Relaxed structures from a DFT study of interstitial O in a stack of amorphous SiO2 between TaN(001) electrodes with 4.0 more O per nm²

They can include metastable forms and reference structures, such as a clean host or a free molecule. Learned potentials proposed many of the starting structures, and made any amorphous part.

A periodic cell (N65O105Si47Ta65), relaxed in r2SCAN:
282
Lattice="11.2093 0 0 0 11.2093 0 0.1542 0.5646 28.8184" pbc="T T T"
N 0.042 0.721 0.028
N 8.607 2.38 0.04
Ta 10.736 2.866 0
N 1.732 3.211 0.012
N 3.343 5.917 0.015
N 7.723 6.776 0.027
N 0.908 7.56 0.012
Ta 7.185 8.923 0.035
Ta 2.292 1.041 0.147
N 6.091 4.161 0.078
N 10.338 5.074 0.121
Ta 9.129 0.184 0.189
N 4.041 3.853 2.044
N 8.259 4.776 2.007
N 1.251 5.266 1.968
N 5.473 6.27 1.971
Ta 5.269 8.48 1.998
Ta 2.674 10.227 2.004
Ta 4.205 1.629 2.112
N 6.446 1.965 2.116
N 10.865 2.849 2.139
N 9.898 7.252 2.144
Ta 9.605 9.465 2.065
Ta 6.865 10.945 2.094
Ta 1.934 3.204 2.193
Ta 3.272 5.916 2.183
Ta 7.625 6.84 2.175
Ta 0.954 7.471 2.241
N 3.079 8.077 2.156
N 0.598 9.659 2.158
N 8.909 0.43 2.29
Ta 11.113 0.604 2.256
N 2.025 1.065 2.309
Ta 8.616 2.572 2.255
Ta 6.185 4.163 2.273
Ta 10.374 5.059 2.276
N 7.47 8.94 2.254
N 4.766 10.666 2.254
Ta 5.703 6.321 4.135
Ta 10.658 2.86 4.244
Ta 3.833 3.654 4.211
Ta 8.129 4.537 4.25
N 5.164 8.412 4.211
N 9.443 9.16 4.224
N 4.444 1.492 4.286
Ta 6.491 2.176 4.32
Ta 1.265 5.527 4.256
Ta 10.041 7.037 4.298
Ta 0.276 9.915 4.31
N 2.53 10.241 4.302
N 6.9 11.144 4.299
N 1.611 3.379 4.352
N 7.86 6.745 4.44
N 0.856 7.763 4.428
Ta 9.122 0.155 4.468
N 0.049 0.833 4.527
N 8.6 2.361 4.538
N 3.508 5.848 4.459
Ta 3.007 8.02 4.489
Ta 7.295 8.94 4.486
Ta 4.739 10.531 4.525
Ta 2.264 1.267 4.552
N 10.302 4.913 4.561
N 5.943 4.244 4.652
O 5.858 6.511 6.222
N 1.27 5.412 6.45
Ta 9.417 9.457 6.439
Ta 4.173 1.645 6.503
N 6.375 1.994 6.531
Ta 1.771 3.16 6.539
N 3.869 3.741 6.489
N 8.094 4.618 6.514
N 10.055 7.334 6.484
Ta 5.279 8.598 6.474
Ta 2.602 9.956 6.533
Ta 6.82 10.935 6.499
N 8.95 0.415 6.599
Ta 1.051 7.617 6.572
N 3.293 7.827 6.618
N 0.41 9.738 6.581
N 2.103 0.93 6.706
N 10.806 2.882 6.662
Ta 7.968 6.687 6.658
N 7.408 8.779 6.692
N 4.649 10.73 6.703
Ta 11.176 0.7 6.849
Ta 8.574 2.541 6.812
Ta 5.99 4.166 6.844
Ta 10.351 5.117 6.754
Ta 3.29 5.746 6.847
N 4.895 5.332 8.152
Ta 9.857 7.105 8.615
N 9.43 9.27 8.627
N 4.303 1.599 8.65
Ta 6.657 2.13 8.693
N 1.815 3.054 8.723
Ta 8.516 4.457 8.743
N 5.165 8.404 8.661
N 2.553 10.08 8.696
N 6.909 11.119 8.659
Ta 9.167 0.246 8.782
N 0.814 7.664 8.797
Ta 3.049 8.058 8.769
Ta 7.155 9.008 8.849
Ta 4.801 10.589 8.81
Ta 2.108 0.991 8.895
Ta 3.821 3.661 8.881
N 2.674 5.744 8.866
N 7.776 6.685 8.874
Ta 0.317 9.793 8.862
N 8.804 2.357 9.039
Ta 10.923 2.613 9.031
N 10.552 4.915 9.027
N 0.05 0.59 9.156
N 6.636 4.09 9.472
Ta 6.071 5.937 9.597
Ta 0.984 5.858 9.715
O 8.771 11.161 10.631
O 3.173 8.212 10.697
O 7.048 8.856 10.748
O 4.653 10.799 10.726
O 2.444 0.986 10.786
O 4.277 3.645 10.769
O 0.175 9.419 10.795
O 11.15 2.484 11.053
O 5.095 6.524 11.15
O 9.514 7.587 11.439
O 1.191 5.829 11.591
Si 3.645 0.419 11.694
O 9.165 3.784 11.72
O 6.757 2.975 11.846
Si 4.135 7.651 11.855
Si 5.128 3.051 12.023
Si 10.513 8.847 11.993
O 7.583 5.641 12.125
Si 8.637 11.117 12.21
Si 10.134 2.584 12.282
Si 6.65 9.119 12.305
O 4.496 1.616 12.398
Si 7.798 4.051 12.54
Si 8.514 6.898 12.6
O 5.096 8.762 12.563
O 9.124 1.353 12.695
O 9.638 9.968 12.75
O 7.138 10.631 12.678
O 2.948 10.691 12.828
Si 1.982 5.914 13.01
O 3.129 7.054 12.973
O 5.211 4.101 13.247
O 7.526 8.039 13.155
O 0.145 8.212 13.22
O 2.738 4.545 13.353
O 10.561 2.988 13.822
O 9.523 6.396 13.755
O 8.127 3.865 14.13
O 0.939 6.031 14.229
Si 4.05 4.489 14.28
Si 10.92 7.051 14.274
Si 2.469 10.773 14.342
O 1.002 11.496 14.715
Si 9.378 3.147 14.95
O 4.612 5.765 15.106
O 1.996 9.431 15.223
O 3.638 11.494 15.221
O 3.781 3.295 15.317
O 8.726 1.811 15.651
O 10.71 7.47 15.793
O 6.168 2.274 15.858
Si 0.936 10.459 16.015
O 10.015 3.959 16.219
Si 4.825 2.91 16.483
Si 7.432 1.587 16.596
O 10.731 9.905 16.565
Si 4.846 5.79 16.723
Si 3.477 0.358 16.847
O 7.045 11.231 16.837
O 8.441 8.257 16.864
Si 10.063 8.425 16.903
O 6.015 6.872 17.054
O 5.269 4.29 17.228
O 1.899 11.19 17.155
O 3.357 6.026 17.32
O 4.025 1.81 17.355
O 4.484 10.507 17.527
Si 10.794 3.658 17.62
O 0.999 4.498 17.62
O 10.98 2.02 17.776
Si 7.157 7.792 17.781
Si 6.034 10.629 17.983
O 7.586 2.275 18.083
Si 2.227 5.373 18.283
O 10.572 7.967 18.346
O 6.478 9.134 18.337
O 9.915 4.137 18.909
Si 0.514 1.292 19.044
O 1.979 1.936 19.019
O 1.624 6.688 18.993
O 7.72 6.974 19.047
O 6.153 0.426 19.247
O 3.027 4.364 19.281
O 0.549 10.904 19.365
Si 7.179 1.663 19.538
Si 0.264 7.356 19.536
Si 2.739 2.946 20.002
O 8.532 1.069 20.203
O 10.688 6.187 20.284
O 11.018 1.847 20.386
O 4.039 2.082 20.375
Si 9.82 4.848 20.369
O 0.592 8.549 20.547
O 6.442 2.693 20.587
Si 7.867 6.79 20.641
O 8.298 5.243 20.796
Si 0.488 10.128 20.808
O 7.709 10.046 21.149
O 1.795 3.286 21.285
O 8.948 7.778 21.426
Si 8.81 11.218 21.391
Si 5.182 2.111 21.499
O 6.62 7.528 21.468
O 10.281 10.561 21.477
Si 0.278 2.798 21.578
O 10.418 3.994 21.599
O 1.755 10.409 21.804
Si 7.697 8.68 22.003
O 5.942 0.869 22.236
O 8.508 0.717 22.828
O 4.263 2.64 22.772
O 0.242 1.928 22.92
Si 2.279 10.25 23.34
Si 7.048 1.038 23.428
O 7.692 9.173 23.53
O 3.497 11.335 23.545
O 2.826 8.802 23.859
Si 3.692 1.692 23.999
O 7.06 2.535 24.061
O 0.951 10.482 24.224
Si 0.691 2.201 24.436
O 0.672 3.8 24.633
O 6.588 11.276 24.615
O 2.26 1.947 24.677
O 5.734 4.601 24.947
O 3.942 6.637 24.939
O 8.424 7.454 25.05
O 5.12 9.054 24.997
Si 8.363 9.063 25.005
O 10.362 5.697 25.149
Si 3.716 8.246 25.107
O 9.68 9.997 25.076
O 4.729 2.067 25.181
Si 6.04 3.03 25.229
O 10.965 1.224 25.353
Si 11.081 10.789 25.366
Si 5.939 10.26 25.671
Si 4.83 5.612 25.845
Si 0.213 4.715 25.853
Si 9.296 6.525 26.007
O 7.346 9.545 26.263
O 3.103 8.526 26.606
O 6.677 2.796 26.716
O 1.256 5.642 26.717
O 4.017 4.588 26.82
O 5.715 6.584 26.8
O 0.424 10.353 26.803
O 5.088 11.038 26.764
O 10.829 3.648 26.924
O 8.447 5.433 26.854
O 10.074 7.601 26.926
Ta 3.181 8.692 28.525
Ta 6.59 2.616 28.601
Ta 1.427 5.925 28.602
N 5.265 8.953 28.558
N 2.696 10.736 28.584
N 4.54 2.111 28.677
Ta 3.981 4.28 28.737
Ta 8.388 5.053 28.721
Ta 5.804 6.895 28.693
N 9.5 9.901 28.654
Ta 0.491 10.315 28.727
Ta 4.926 11.115 28.714
N 7.079 11.723 28.735
Ta 10.131 7.908 28.808

A periodic cell (N65O104Si47Ta65), relaxed in r2SCAN:
281
Lattice="11.2093 0 0 0 11.2093 0 0.1542 0.5646 28.8184" pbc="T T T"
N 0.059 0.713 0.033
N 8.597 2.335 0.009
Ta 10.744 2.856 0.035
Ta 9.943 7.353 0.043
N 0.908 7.561 0.03
N 1.735 3.226 0.085
N 6.061 4.17 0.054
N 10.31 5.06 0.142
N 3.353 5.918 0.114
N 7.709 6.814 0.106
Ta 7.174 8.913 0.081
Ta 9.131 0.231 0.225
Ta 2.251 1.018 0.201
N 8.172 4.723 1.739
Ta 5.196 8.563 2.004
N 6.442 1.984 2.099
N 4.016 3.901 2.098
N 1.17 5.278 2.073
N 5.503 6.346 2.113
Ta 9.591 9.478 2.133
Ta 2.665 10.232 2.071
Ta 11.077 0.585 2.229
Ta 4.202 1.688 2.169
Ta 8.608 2.583 2.246
N 10.859 2.844 2.202
N 9.902 7.258 2.204
N 3.043 8.08 2.185
Ta 6.808 10.924 2.167
N 8.864 0.4 2.317
N 2.017 1.085 2.345
Ta 1.91 3.236 2.251
Ta 6.158 4.194 2.255
Ta 10.236 5.021 2.289
Ta 3.244 5.948 2.272
Ta 7.711 6.734 2.303
Ta 0.936 7.492 2.272
N 7.445 8.876 2.265
N 0.576 9.699 2.294
N 4.72 10.748 2.292
Ta 8.194 4.633 4.206
N 5.043 8.375 4.22
N 4.49 1.489 4.32
Ta 6.525 2.206 4.275
Ta 10.663 2.931 4.313
Ta 3.817 3.636 4.298
Ta 1.297 5.537 4.28
Ta 5.744 6.342 4.286
Ta 9.878 7.035 4.312
N 2.607 10.188 4.318
N 6.937 11.189 4.344
N 0.093 0.88 4.384
N 3.548 5.826 4.435
N 9.434 9.209 4.362
Ta 9.15 0.2 4.521
N 8.624 2.397 4.515
N 5.958 4.239 4.55
N 0.731 7.712 4.474
Ta 7.212 8.921 4.5
Ta 0.362 9.895 4.543
Ta 4.806 10.499 4.51
Ta 2.289 1.247 4.561
N 1.62 3.372 4.553
N 7.8 6.801 4.641
Ta 2.913 7.956 4.578
N 10.39 4.996 4.651
N 8.202 4.597 6.195
Ta 4.17 1.617 6.489
N 6.419 1.969 6.492
Ta 5.285 8.584 6.47
Ta 6.982 10.984 6.548
N 9.041 0.497 6.633
Ta 11.188 0.611 6.586
N 3.923 3.807 6.627
Ta 3.322 5.995 6.6
Ta 1.005 7.519 6.643
Ta 9.381 9.456 6.581
Ta 2.479 10.343 6.553
N 10.753 2.831 6.711
N 1.163 5.442 6.689
N 5.564 6.362 6.712
N 9.939 7.193 6.691
N 3.119 8.225 6.698
N 7.398 8.729 6.73
N 4.737 10.711 6.662
N 2.015 1.263 6.757
Ta 8.551 2.627 6.846
Ta 6.167 4.222 6.805
N 0.367 9.642 6.777
Ta 1.709 3.405 6.906
Ta 10.182 4.961 6.938
Ta 7.811 6.56 6.921
N 4.328 1.645 8.659
Ta 6.547 2.269 8.657
N 5.164 8.539 8.66
N 2.588 10.307 8.738
N 6.825 11.136 8.703
Ta 8.957 0.239 8.801
N 11.218 0.678 8.761
N 3.422 5.944 8.767
Ta 9.783 7.167 8.845
N 0.81 7.545 8.825
Ta 2.897 8.115 8.821
N 9.464 9.329 8.756
Ta 4.786 10.609 8.821
Ta 2.179 1.29 8.945
Ta 3.794 3.776 8.92
Ta 7.301 8.922 8.919
Ta 0.527 9.735 8.927
N 8.719 2.422 9.012
N 5.976 4.294 8.993
Ta 5.693 6.353 8.982
Ta 10.86 2.899 9.053
Ta 8.253 4.578 9.056
Ta 1.319 5.37 9.135
N 1.739 3.306 9.22
N 10.386 5.086 9.206
N 7.731 6.784 9.173
O 3.175 8.32 10.696
O 4.652 10.831 10.717
O 8.743 11.297 10.667
O 2.464 1.077 10.828
O 4.13 3.669 10.844
O 7.062 9.019 10.791
O 0.217 9.53 10.823
O 5.224 6.684 10.85
O 10.991 2.407 11.022
O 1.523 5.538 11.073
O 9.528 7.698 11.427
Si 3.674 0.475 11.704
O 6.71 3.195 11.667
O 9.112 3.877 11.706
Si 4.214 7.62 11.719
Si 5.094 3.129 12.005
Si 10.513 8.962 12.014
O 7.557 5.751 12.164
Si 8.558 11.208 12.247
Si 10.031 2.632 12.271
Si 6.622 9.181 12.34
O 4.595 1.632 12.379
Si 7.744 4.171 12.539
Si 2.061 5.686 12.593
Si 8.504 6.994 12.591
O 5.089 8.723 12.556
O 8.97 1.462 12.738
O 3.251 6.793 12.716
O 9.623 10.091 12.73
O 7.078 10.703 12.735
O 2.984 10.721 12.808
O 7.553 8.146 13.179
O 0.139 8.341 13.239
O 5.229 4.096 13.297
O 2.722 4.387 13.291
O 0.875 5.946 13.656
O 9.518 6.482 13.724
O 10.523 3.036 13.789
O 8.097 3.92 14.119
Si 11.003 7.012 14.112
Si 3.994 4.449 14.277
Si 2.53 10.732 14.329
O 1.045 11.388 14.741
Si 9.363 3.205 14.939
O 4.506 5.738 15.119
O 2.127 9.344 15.168
O 3.689 11.465 15.208
O 3.742 3.249 15.319
O 8.727 1.865 15.63
O 10.958 7.25 15.696
O 6.151 2.236 15.821
Si 1.036 10.302 16.004
O 10.04 3.985 16.215
Si 4.806 2.854 16.463
O 10.848 9.679 16.516
Si 7.436 1.591 16.558
Si 4.848 5.743 16.718
O 8.599 7.998 16.769
Si 10.228 8.169 16.809
O 7.119 11.219 16.765
Si 3.537 11.479 16.836
O 6.077 6.78 17.004
O 5.263 4.234 17.199
O 1.982 11.03 17.159
O 4.046 1.735 17.354
O 3.398 6.008 17.402
O 4.583 10.421 17.463
Si 10.801 3.668 17.63
O 1.025 4.485 17.668
Si 7.267 7.676 17.693
O 10.953 2.026 17.791
Si 6.135 10.562 17.899
O 7.568 2.26 18.057
O 10.729 7.708 18.25
O 6.649 9.076 18.175
Si 2.292 5.299 18.354
O 9.915 4.153 18.916
O 1.957 1.867 18.999
O 7.768 6.925 19.026
Si 0.473 1.273 19.051
O 1.728 6.558 19.189
O 6.215 11.545 19.187
O 3.111 4.228 19.267
O 0.496 10.882 19.343
Si 7.169 1.623 19.501
Si 0.33 7.26 19.567
Si 2.747 2.834 19.998
O 8.528 1.084 20.202
O 11.013 1.811 20.416
O 3.992 1.902 20.407
Si 9.815 4.833 20.392
O 10.696 6.165 20.359
O 6.381 2.635 20.531
O 0.566 8.537 20.493
Si 7.875 6.785 20.629
O 8.295 5.236 20.822
Si 0.46 10.106 20.792
O 7.699 10.057 21.127
O 1.798 3.241 21.262
O 6.617 7.535 21.432
O 8.944 7.787 21.412
Si 8.8 11.225 21.386
Si 5.167 2.049 21.493
O 10.263 10.545 21.477
Si 0.279 2.778 21.593
O 10.407 3.96 21.61
O 1.716 10.373 21.81
Si 7.689 8.689 21.979
O 5.957 0.853 22.265
O 8.512 0.725 22.827
O 4.271 2.637 22.756
O 0.244 1.958 22.964
Si 2.264 10.247 23.344
Si 7.062 1.044 23.453
O 7.675 9.2 23.504
O 3.485 11.335 23.513
O 2.814 8.803 23.881
Si 3.7 1.688 23.983
O 7.071 2.54 24.091
O 0.961 10.502 24.259
Si 0.715 2.232 24.473
O 6.61 11.284 24.647
O 2.281 1.952 24.678
O 0.729 3.828 24.701
O 5.733 4.593 25.015
O 3.957 6.641 24.965
O 8.544 7.509 24.965
O 5.112 9.073 25.005
Si 8.377 9.108 24.968
Si 3.718 8.252 25.123
O 9.672 10.071 25.063
O 4.735 2.051 25.168
O 10.455 5.755 25.198
Si 6.044 3.014 25.265
O 10.999 1.256 25.402
Si 11.086 10.82 25.395
Si 5.95 10.261 25.694
Si 0.27 4.75 25.92
Si 4.829 5.621 25.89
Si 9.35 6.596 25.987
O 7.358 9.521 26.248
O 3.111 8.515 26.63
O 6.647 2.753 26.756
O 8.429 5.521 26.771
O 1.285 5.665 26.821
O 0.394 10.352 26.84
O 5.109 11.031 26.798
O 3.995 4.612 26.871
O 5.697 6.609 26.854
O 10.849 3.67 26.962
O 10.054 7.661 26.972
Ta 3.189 8.685 28.545
Ta 8.385 4.939 28.584
N 5.282 8.935 28.56
N 2.682 10.705 28.642
N 4.482 2.094 28.735
Ta 6.533 2.585 28.663
Ta 1.414 5.963 28.717
Ta 5.824 6.905 28.741
N 9.48 9.941 28.725
Ta 3.993 4.263 28.769
Ta 0.481 10.258 28.763
Ta 4.92 11.085 28.759
N 7.065 11.697 28.805
